Relaxed crystal structures

ZrTeSe (P3m1), relaxed in r2SCAN+rVV10:
{"group": "P3m1", "cell": {"a": 3.892, "c": 6.49}, "sites": [["Zr", "1a", 0, 0, 0], ["Te", "1b", "1/3", "2/3", 0.2857], ["Se", "1c", "2/3", "1/3", 0.7734]]}

Na2ZrBr6 (R-3), relaxed in r2SCAN+rVV10:
{"group": "R-3", "cell": {"a": 7.1, "c": 18.47}, "sites": [["Na", "6c", 0, 0, 0.3263], ["Zr", "3a", 0, 0, 0], ["Br", "18f", 0.014, 0.309, 0.0834]]}
